Relaxed structures from a DFT study of the W vacancy at the top of the slip by 1/2[11-1] on (112) in W (Im-3m)

They can include metastable forms and reference structures, such as a clean host or a free molecule. Learned potentials proposed many of the starting structures, and made any amorphous part.

A guest at one site (W101), relaxed in r2SCAN with the slip held:
101
Lattice="0 -8.9631 0 8.2331 4.4815 0 0.6495 -2.2408 22.1807" pbc="T T T"
W 0.914 -6.723 0.54
W 3.659 -6.723 0.54
W 0.915 -2.24 0.54
W 3.658 -2.241 0.539
W 6.404 -2.24 0.539
W 6.405 2.24 0.54
W 1.827 -4.482 1.841
W 4.575 -4.481 1.837
W 7.319 -4.481 1.837
W 1.829 -0.001 1.84
W 4.574 0 1.843
W 7.319 0 1.843
W 2.744 -6.72 3.137
W 2.743 -2.242 3.138
W 5.488 -2.238 3.136
W 8.235 -2.237 3.142
W 5.489 2.237 3.136
W 8.235 2.237 3.143
W 0.913 -8.962 4.429
W 3.659 -4.481 4.426
W 6.408 -4.481 4.423
W 3.653 0 4.442
W 0.918 -4.482 4.455
W 6.403 0 4.455
W 1.826 -6.72 5.743
W 4.574 -6.725 5.722
W 1.827 -2.244 5.743
W 4.573 -2.237 5.722
W 7.322 -2.23 5.724
W 7.322 2.231 5.725
W 2.752 -4.482 7.01
W 5.492 -4.48 6.966
W 8.24 -4.482 6.992
W 2.722 0 7.015
W 5.494 0 7.032
W 8.231 0 7.099
W 6.407 -2.299 8.333
W 6.407 2.301 8.333
W 0.911 -6.679 8.368
W 3.663 -6.685 8.351
W 0.909 -2.284 8.369
W 3.657 -2.281 8.352
W 2.643 -4.483 9.715
W 5.56 -4.481 9.695
W 8.398 -4.48 9.682
W 3.13 -0.002 9.721
W 5.882 0.001 9.75
W 1.571 -6.714 11.018
W 1.574 -2.25 11.018
W 7.056 -2.217 11.023
W 7.056 2.219 11.024
W 4.295 -6.701 11.051
W 4.301 -2.263 11.052
W 2.456 -8.964 12.342
W 7.953 -4.482 12.335
W 5.219 -0.001 12.337
W 8.002 0.001 12.257
W 2.489 -4.481 12.382
W 5.222 -4.482 12.375
W 0.645 -6.715 13.631
W 3.391 -6.728 13.639
W 6.145 -6.731 13.623
W 0.645 -2.249 13.631
W 3.392 -2.234 13.64
W 6.145 -2.232 13.623
W 1.557 -8.963 14.92
W 1.563 -4.482 14.927
W 4.318 -4.482 14.937
W 7.054 -4.482 14.932
W 4.308 0 14.92
W 7.052 0 14.908
W 2.478 -6.722 16.227
W 5.224 -6.728 16.227
W 2.479 -2.24 16.228
W 5.224 -2.236 16.228
W 7.968 -2.238 16.22
W 7.968 2.238 16.22
W 0.649 -8.963 17.521
W 3.392 -8.964 17.52
W 0.647 -4.481 17.521
W 3.393 -4.481 17.523
W 6.14 -4.481 17.523
W 6.141 -0.001 17.519
W 1.564 -6.723 18.823
W 4.31 -6.724 18.822
W 7.053 -6.723 18.823
W 1.563 -2.24 18.823
W 4.31 -2.239 18.823
W 7.053 -2.24 18.824
W 2.479 -8.963 20.123
W 2.479 -4.481 20.122
W 5.223 -4.482 20.123
W 7.968 -4.482 20.123
W 5.223 0.001 20.121
W 7.968 0 20.122
W 0.65 -6.723 21.423
W 3.393 -6.722 21.422
W 6.138 -6.722 21.42
W 0.65 -2.24 21.421
W 3.394 -2.241 21.422
W 6.138 -2.241 21.422

A guest at one site (W101), relaxed in r2SCAN with the slip held:
101
Lattice="0 -8.9631 0 8.2331 4.4815 0 0.6495 -2.2408 22.1807" pbc="T T T"
W 0.918 -6.722 0.561
W 3.658 -6.722 0.561
W 0.914 -2.241 0.559
W 3.658 -2.24 0.558
W 6.402 -2.241 0.559
W 6.405 2.241 0.56
W 1.829 -4.481 1.857
W 4.574 -4.487 1.853
W 7.32 -4.483 1.853
W 1.829 -0.001 1.857
W 4.574 0.005 1.854
W 7.318 0.002 1.853
W 2.747 -2.241 3.148
W 8.23 -2.241 3.144
W 2.737 -6.722 3.163
W 5.494 -2.24 3.152
W 5.489 2.241 3.154
W 8.236 2.241 3.157
W 0.911 -8.962 4.448
W 0.911 -4.482 4.448
W 3.662 -4.479 4.438
W 6.404 -4.481 4.443
W 3.662 -0.003 4.439
W 6.404 -0.001 4.444
W 4.571 -6.723 5.737
W 1.831 -2.24 5.742
W 4.572 -2.241 5.739
W 7.313 2.241 5.748
W 1.818 -6.722 5.751
W 7.339 -2.241 5.755
W 2.735 -4.499 7.005
W 5.491 -4.476 7.014
W 8.241 -4.464 7.044
W 2.735 0.018 7.006
W 5.492 -0.006 7.015
W 8.241 -0.017 7.044
W 3.605 -6.721 8.301
W 0.923 -2.241 8.3
W 3.679 -2.242 8.317
W 6.454 -2.241 8.313
W 6.378 2.241 8.32
W 1.865 -8.928 9.578
W 1.86 -4.52 9.575
W 4.547 -4.467 9.595
W 7.314 -4.458 9.577
W 4.551 -0.01 9.593
W 7.307 -0.024 9.579
W 1.543 -6.724 11.022
W 4.305 -6.722 11.08
W 1.558 -2.241 11.075
W 4.324 -2.237 11.111
W 7.036 -2.24 11.128
W 7.086 2.239 11.078
W 2.473 -8.957 12.356
W 2.476 -4.488 12.351
W 5.224 -4.486 12.39
W 7.971 -4.483 12.383
W 5.225 0.006 12.39
W 7.973 0.001 12.384
W 0.652 -6.721 13.673
W 3.387 -6.722 13.664
W 6.141 -6.723 13.672
W 0.655 -2.242 13.673
W 3.39 -2.241 13.678
W 6.139 -2.24 13.693
W 1.565 -8.961 14.956
W 1.565 -4.484 14.958
W 4.307 -4.482 14.958
W 7.055 -4.483 14.963
W 4.307 0.001 14.957
W 7.054 0.002 14.965
W 2.48 -6.722 16.253
W 5.222 -6.721 16.254
W 2.48 -2.24 16.254
W 5.223 -2.242 16.258
W 7.969 -2.241 16.257
W 7.967 2.241 16.256
W 0.651 -8.963 17.552
W 3.394 -8.963 17.553
W 0.651 -4.482 17.552
W 3.393 -4.482 17.554
W 6.138 -4.482 17.554
W 6.137 0 17.554
W 1.564 -6.722 18.849
W 4.308 -6.722 18.85
W 7.053 -6.723 18.848
W 1.564 -2.241 18.848
W 4.308 -2.241 18.85
W 7.054 -2.24 18.851
W 2.478 -8.964 20.146
W 2.478 -4.482 20.146
W 5.223 -4.482 20.145
W 7.968 -4.482 20.147
W 5.224 0 20.149
W 7.968 0.001 20.147
W 0.65 -6.723 21.443
W 3.394 -6.721 21.442
W 6.139 -6.723 21.443
W 0.65 -2.241 21.442
W 3.394 -2.242 21.442
W 6.137 -2.24 21.442

A guest at one site (W101), relaxed in r2SCAN with the slip held:
101
Lattice="0 -8.9631 0 8.2331 4.4815 0 0.6495 -2.2408 22.1807" pbc="T T T"
W 0.916 -6.721 0.564
W 3.659 -6.722 0.567
W 0.916 -2.241 0.564
W 3.658 -2.241 0.568
W 6.403 -2.237 0.564
W 6.403 2.236 0.564
W 1.831 -4.482 1.863
W 4.575 -4.482 1.858
W 7.322 -4.481 1.863
W 1.829 0 1.858
W 4.568 0 1.874
W 7.319 0 1.864
W 5.491 -2.242 3.149
W 8.232 -2.242 3.15
W 5.491 2.242 3.149
W 8.233 2.241 3.15
W 2.743 -6.725 3.158
W 2.743 -2.238 3.158
W 3.662 -4.481 4.443
W 6.396 -4.482 4.45
W 6.402 0 4.448
W 0.927 -8.963 4.465
W 0.917 -4.481 4.452
W 3.651 0.001 4.472
W 4.563 -6.741 5.74
W 4.562 -2.224 5.74
W 7.323 -2.25 5.734
W 7.323 2.249 5.735
W 1.836 -6.732 5.753
W 1.836 -2.23 5.753
W 2.742 -4.482 7.011
W 5.494 -4.482 7.014
W 8.26 -4.481 7.019
W 5.473 0 7.008
W 8.219 0 7.018
W 3.651 -6.759 8.299
W 0.925 -6.736 8.289
W 0.926 -2.227 8.291
W 3.653 -2.204 8.296
W 6.401 -2.238 8.311
W 6.4 2.238 8.31
W 1.881 -8.962 9.521
W 1.835 -4.482 9.589
W 4.549 -4.481 9.582
W 7.312 -4.481 9.598
W 4.558 -0.002 9.57
W 7.309 -0.001 9.59
W 1.555 -6.751 11.078
W 4.316 -6.717 11.091
W 1.552 -2.213 11.08
W 4.319 -2.246 11.092
W 7.055 -2.241 11.107
W 7.055 2.241 11.104
W 2.477 -8.963 12.361
W 2.481 -4.482 12.368
W 5.226 -4.481 12.387
W 7.965 -4.482 12.4
W 5.217 0 12.378
W 7.974 -0.001 12.379
W 0.651 -6.722 13.686
W 3.392 -6.723 13.677
W 6.138 -6.724 13.689
W 0.652 -2.241 13.685
W 3.393 -2.24 13.677
W 6.138 -2.239 13.689
W 1.566 -8.963 14.964
W 1.566 -4.482 14.962
W 4.308 -4.481 14.965
W 7.054 -4.483 14.968
W 4.306 0 14.964
W 7.053 0 14.963
W 2.479 -6.722 16.262
W 5.223 -6.722 16.262
W 2.478 -2.242 16.263
W 5.223 -2.24 16.262
W 7.968 -2.241 16.265
W 7.969 2.24 16.265
W 0.65 -8.963 17.559
W 3.394 -8.963 17.559
W 0.65 -4.482 17.558
W 3.394 -4.482 17.558
W 6.137 -4.482 17.56
W 6.138 0 17.559
W 1.565 -6.722 18.856
W 4.308 -6.723 18.857
W 7.054 -6.723 18.855
W 1.565 -2.241 18.857
W 4.308 -2.241 18.858
W 7.052 -2.241 18.858
W 2.479 -8.964 20.153
W 2.479 -4.481 20.153
W 5.223 -4.483 20.152
W 7.968 -4.481 20.152
W 5.223 0.001 20.152
W 7.968 0 20.153
W 6.137 -6.722 21.449
W 0.651 -6.722 21.45
W 3.393 -6.722 21.451
W 0.648 -2.241 21.451
W 3.396 -2.24 21.451
W 6.138 -2.241 21.453

A guest at one site (W101), relaxed in r2SCAN with the slip held:
101
Lattice="0 -8.9631 0 8.2331 4.4815 0 0.6495 -2.2408 22.1807" pbc="T T T"
W 3.634 -6.723 0.545
W 0.915 -2.24 0.543
W 3.68 -2.241 0.537
W 6.428 -2.24 0.544
W 6.383 2.241 0.551
W 1.823 -4.491 1.819
W 4.565 -4.486 1.834
W 7.333 -4.462 1.823
W 1.824 0.009 1.819
W 4.565 0.004 1.835
W 7.332 -0.019 1.822
W 2.729 -6.723 3.101
W 2.739 -2.241 3.11
W 5.492 -2.24 3.115
W 8.246 -2.24 3.099
W 5.497 2.241 3.121
W 8.229 2.241 3.123
W 0.917 -8.962 4.408
W 0.916 -4.483 4.407
W 3.66 -4.482 4.416
W 6.402 -4.483 4.415
W 3.66 0.001 4.417
W 6.402 0.002 4.416
W 1.833 -6.723 5.71
W 4.57 -6.722 5.704
W 1.827 -2.241 5.703
W 4.574 -2.241 5.7
W 7.324 -2.241 5.689
W 7.317 2.241 5.709
W 2.743 -4.481 6.988
W 5.489 -4.476 6.99
W 8.234 -4.481 6.986
W 2.744 -0.001 6.989
W 5.488 -0.005 6.99
W 8.235 -0.001 6.986
W 0.915 -6.724 8.284
W 3.663 -6.722 8.287
W 0.914 -2.24 8.289
W 3.655 -2.241 8.288
W 6.404 -2.241 8.286
W 6.404 2.24 8.288
W 1.829 -8.961 9.58
W 1.83 -4.483 9.58
W 4.571 -4.479 9.58
W 7.319 -4.483 9.583
W 4.579 -0.003 9.582
W 7.316 0 9.579
W 1.56 -6.722 11.092
W 4.308 -6.72 11.091
W 1.565 -2.241 11.092
W 4.31 -2.242 11.091
W 7.051 -2.238 11.092
W 7.059 2.238 11.092
W 2.481 -8.963 12.385
W 2.477 -4.482 12.385
W 5.226 -4.483 12.383
W 7.967 -4.482 12.386
W 5.221 0 12.388
W 7.968 0.001 12.387
W 0.649 -6.722 13.686
W 3.394 -6.721 13.685
W 6.137 -6.723 13.686
W 0.651 -2.24 13.687
W 3.395 -2.243 13.685
W 6.136 -2.24 13.687
W 1.567 -8.963 14.971
W 1.563 -4.482 14.969
W 4.307 -4.482 14.97
W 7.052 -4.481 14.97
W 4.308 0.001 14.972
W 7.054 0.001 14.97
W 2.478 -6.722 16.268
W 5.223 -6.727 16.264
W 2.479 -2.24 16.269
W 5.223 -2.236 16.265
W 7.969 -2.24 16.264
W 7.97 2.24 16.265
W 0.647 -8.963 17.558
W 3.388 -8.963 17.575
W 0.652 -4.481 17.565
W 3.395 -4.482 17.558
W 6.143 -4.482 17.564
W 6.139 0 17.566
W 1.563 -6.723 18.859
W 4.312 -6.721 18.851
W 7.052 -6.721 18.851
W 1.563 -2.24 18.86
W 4.312 -2.242 18.851
W 7.052 -2.242 18.851
W 2.484 -4.481 20.144
W 5.215 -4.482 20.148
W 2.465 -8.963 20.168
W 7.983 -4.481 20.165
W 5.22 0 20.152
W 7.973 0 20.157
W 3.38 -6.742 21.445
W 6.147 -6.719 21.433
W 0.657 -2.23 21.449
W 3.379 -2.221 21.446
W 6.146 -2.244 21.432
W 0.655 -6.732 21.45

A guest at one site (W101), relaxed in r2SCAN with the slip held:
101
Lattice="0 -8.9631 0 8.2331 4.4815 0 0.6495 -2.2408 22.1807" pbc="T T T"
W 0.91 -6.712 0.537
W 0.907 -2.252 0.537
W 6.418 -2.22 0.541
W 6.419 2.221 0.541
W 3.651 -6.718 0.553
W 3.651 -2.245 0.553
W 1.815 -4.482 1.821
W 4.584 -4.481 1.838
W 7.314 -4.481 1.84
W 1.824 0 1.828
W 4.577 0 1.834
W 7.33 -0.001 1.817
W 2.745 -6.721 3.134
W 2.745 -2.242 3.135
W 5.486 -2.243 3.134
W 8.235 -2.24 3.126
W 5.486 2.243 3.134
W 8.235 2.24 3.126
W 0.913 -8.963 4.421
W 0.916 -4.482 4.427
W 3.654 -4.481 4.421
W 6.402 -4.482 4.426
W 3.659 0 4.419
W 6.41 0 4.409
W 1.829 -6.723 5.721
W 4.574 -6.727 5.721
W 1.828 -2.24 5.721
W 4.574 -2.236 5.721
W 7.319 -2.24 5.718
W 7.319 2.241 5.718
W 2.746 -4.482 7
W 5.49 -4.481 7.002
W 8.233 -4.482 7.002
W 2.743 0 7.002
W 5.489 0 6.999
W 8.23 0 7
W 0.915 -6.723 8.304
W 3.66 -6.722 8.304
W 0.915 -2.241 8.303
W 3.657 -2.24 8.303
W 6.404 -2.242 8.305
W 6.403 2.243 8.305
W 1.831 -8.962 9.596
W 1.83 -4.482 9.595
W 4.567 -4.48 9.595
W 7.319 -4.482 9.596
W 4.576 -0.002 9.593
W 7.321 -0.001 9.593
W 1.562 -6.721 11.11
W 4.307 -6.721 11.11
W 1.563 -2.241 11.107
W 4.315 -2.242 11.108
W 7.053 -2.24 11.108
W 7.052 2.239 11.108
W 2.48 -8.965 12.398
W 2.479 -4.48 12.398
W 5.225 -4.482 12.4
W 7.967 -4.482 12.4
W 5.222 0 12.399
W 7.967 0 12.4
W 0.652 -6.723 13.703
W 3.393 -6.722 13.704
W 6.139 -6.722 13.701
W 0.649 -2.241 13.701
W 3.393 -2.241 13.701
W 6.137 -2.24 13.703
W 1.564 -8.963 14.985
W 1.564 -4.482 14.985
W 4.308 -4.486 14.982
W 7.055 -4.482 14.982
W 4.309 0.005 14.982
W 7.054 0 14.982
W 2.472 -6.722 16.294
W 5.224 -6.722 16.284
W 2.48 -2.24 16.277
W 5.228 -2.241 16.282
W 7.966 -2.24 16.276
W 7.97 2.241 16.282
W 0.648 -8.962 17.577
W 3.397 -8.965 17.569
W 0.648 -4.482 17.577
W 3.396 -4.479 17.569
W 6.137 -4.481 17.569
W 6.137 -0.001 17.569
W 1.552 -6.722 18.886
W 4.306 -6.723 18.869
W 7.058 -6.722 18.875
W 1.569 -2.241 18.863
W 4.299 -2.241 18.865
W 7.067 -2.24 18.883
W 2.464 -8.943 20.162
W 2.465 -4.502 20.162
W 5.232 -4.477 20.15
W 7.976 -4.471 20.166
W 5.232 -0.004 20.15
W 7.973 -0.01 20.166
W 3.369 -6.723 21.442
W 6.117 -6.722 21.449
W 0.65 -2.241 21.442
W 3.415 -2.241 21.435
W 6.163 -2.241 21.442
